Relaxed structures: Ca2MgPt7P3

One point defect at a time was put into Ca2MgPt7P3: P vacancy (4-fold site); Pt-on-P antisite (4-fold site); Pt vacancy (site 4 of 4). The perfect cell has 26 atoms. Its lattice was held, and the atoms relaxed.

Ca2MgPt7P3 (I-4m2), relaxed in r2SCAN:
{"group": "I-4m2", "cell": {"a": 4.03, "c": 26.9}, "sites": [["Ca", "4e", 0, 0, 0.1657], ["Mg", "2a", 0, 0, 0], ["P", "2c", 0, 0.5, 0.25], ["P", "4e", 0, 0, 0.3775], ["Pt", "2b", 0, 0, 0.5], ["Pt", "4e", 0, 0, 0.2926], ["Pt", "4f", 0, 0.5, 0.0735], ["Pt", "4f", 0, 0.5, 0.5751]]}

Ca2MgPt7P3 (I-4m2), relaxed in PBEsol:
{"group": "I-4m2", "cell": {"a": 4.009, "c": 26.75}, "sites": [["Ca", "4e", 0, 0, 0.1655], ["Mg", "2a", 0, 0, 0], ["P", "2c", 0, 0.5, 0.25], ["P", "4e", 0, 0, 0.3772], ["Pt", "2b", 0, 0, 0.5], ["Pt", "4e", 0, 0, 0.292], ["Pt", "4f", 0, 0.5, 0.0737], ["Pt", "4f", 0, 0.5, 0.575]]}

A neutral P vacancy (4-fold site) in Ca2MgPt7P3 (I-4m2), 26-atom cell, relaxed in r2SCAN:
{"group": "C222", "cell": {"a": 5.7, "b": 26.9, "c": 5.7}, "sites": [["Ca", "8l", 0.2492, 0.0829, 0.7512], ["Mg", "4k", 0.25, 0.25, 0.7525], ["P", "2a", 0, 0, 0], ["P", "8l", 0.246, 0.3742, 0.2548], ["Pt", "4g", 0, 0.173, 0], ["Pt", "4g", 0, 0.3266, 0], ["Pt", "4h", 0, 0.1742, 0.5], ["Pt", "4h", 0, 0.3235, 0.5], ["Pt", "4k", 0.25, 0.25, 0.2465], ["Pt", "8l", 0.2389, 0.4615, 0.2621]]}

A neutral P vacancy (4-fold site) in Ca2MgPt7P3 (I-4m2), 26-atom cell, relaxed in PBEsol:
{"group": "C222", "cell": {"a": 5.669, "b": 26.75, "c": 5.669}, "sites": [["Ca", "8l", 0.2481, 0.0828, 0.7521], ["Mg", "4k", 0.25, 0.25, 0.7521], ["P", "2a", 0, 0, 0], ["P", "8l", 0.2454, 0.3755, 0.2552], ["Pt", "4g", 0, 0.1725, 0], ["Pt", "4g", 0, 0.3269, 0], ["Pt", "4h", 0, 0.1738, 0.5], ["Pt", "4h", 0, 0.3241, 0.5], ["Pt", "4k", 0.25, 0.25, 0.2464], ["Pt", "8l", 0.2326, 0.4638, 0.2681]]}

A neutral Pt-on-P antisite (4-fold site) in Ca2MgPt7P3 (I-4m2), 26-atom cell, relaxed in r2SCAN:
{"group": "C222", "cell": {"a": 5.7, "b": 26.9, "c": 5.7}, "sites": [["Ca", "8l", 0.2483, 0.4137, 0.7436], ["Mg", "4k", 0.25, 0.25, 0.7485], ["P", "2a", 0, 0, 0], ["P", "8l", 0.2469, 0.1316, 0.2451], ["Pt", "2c", 0, 0.5, 0.5], ["Pt", "4g", 0, 0.1789, 0], ["Pt", "4g", 0, 0.3226, 0], ["Pt", "4h", 0, 0.1766, 0.5], ["Pt", "4h", 0, 0.3225, 0.5], ["Pt", "4k", 0.25, 0.25, 0.2527], ["Pt", "8l", 0.2359, 0.0483, 0.2282]]}

A neutral Pt-on-P antisite (4-fold site) in Ca2MgPt7P3 (I-4m2), 26-atom cell, relaxed in PBEsol:
{"group": "C222", "cell": {"a": 5.669, "b": 26.75, "c": 5.669}, "sites": [["Ca", "8l", 0.2408, 0.086, 0.7327], ["Mg", "4k", 0.25, 0.25, 0.7473], ["P", "2a", 0, 0, 0], ["P", "8l", 0.2498, 0.1309, 0.2405], ["Pt", "2c", 0, 0.5, 0.5], ["Pt", "4g", 0, 0.1789, 0], ["Pt", "4g", 0, 0.3216, 0], ["Pt", "4h", 0, 0.1757, 0.5], ["Pt", "4h", 0, 0.3235, 0.5], ["Pt", "4k", 0.25, 0.25, 0.2562], ["Pt", "8l", 0.246, 0.4526, 0.2103]]}

A neutral Pt vacancy (site 4 of 4) in Ca2MgPt7P3 (I-4m2), 26-atom cell, relaxed in r2SCAN:
25
Lattice="4.0303 4.0303 0 4.0303 -4.0303 0 -2.0151 -2.0151 -13.4498" pbc="T T T"
Pt 0.039 -4.033 -13.421
Pt 3.991 -4.028 -13.421
Mg 2.016 -1.931 -13.387
Mg 2.015 1.931 -13.387
Pt 0 -2.015 -11.485
Pt 4.03 -2.015 -11.483
Pt 2.015 -4.03 -11.443
P 0.005 0 -10.21
P 4.025 0 -10.21
Ca 2.016 -2.018 -9.052
Ca 6.045 -2.012 -9.052
Pt 0.044 -0.001 -7.891
Pt 3.987 0.001 -7.891
P 0 -2.015 -6.744
P 4.03 -2.015 -6.746
Pt 2.015 -1.976 -5.576
Pt 2.015 1.976 -5.576
Ca 4.005 -4.03 -4.446
Ca 4.056 0 -4.446
P 2.008 -2.007 -3.277
P 2.023 2.007 -3.277
Pt 4.03 -2.015 -1.983
Pt 2.015 0 -1.978
Pt 6.045 0 -1.988
Pt 4.03 2.015 -1.941

A neutral Pt vacancy (site 4 of 4) in Ca2MgPt7P3 (I-4m2), 26-atom cell, relaxed in PBEsol:
25
Lattice="4.0088 4.0088 0 4.0088 -4.0088 0 -2.0044 -2.0044 -13.375" pbc="T T T"
Pt 0.045 -4.012 -13.349
Pt 3.964 -4.006 -13.349
Mg 2.005 -1.915 -13.305
Mg 2.004 1.915 -13.305
Pt 2.004 -4.009 -11.374
Pt 0 -2.004 -11.415
Pt 4.009 -2.004 -11.412
P 0.029 0 -10.156
P 3.98 0 -10.156
Ca 2.005 -2.039 -9.001
Ca 6.013 -1.97 -9.001
Pt 0.083 -0.001 -7.839
Pt 3.926 0.001 -7.839
P 0 -2.004 -6.706
P 4.009 -2.004 -6.708
Pt 2.004 -1.948 -5.563
Pt 2.004 1.948 -5.563
Ca 3.974 -4.008 -4.416
Ca 4.044 0 -4.416
P 1.998 -1.994 -3.266
P 2.011 1.994 -3.266
Pt 4.009 -2.004 -1.973
Pt 2.004 0 -1.963
Pt 6.013 0 -1.977
Pt 4.009 2.004 -1.937
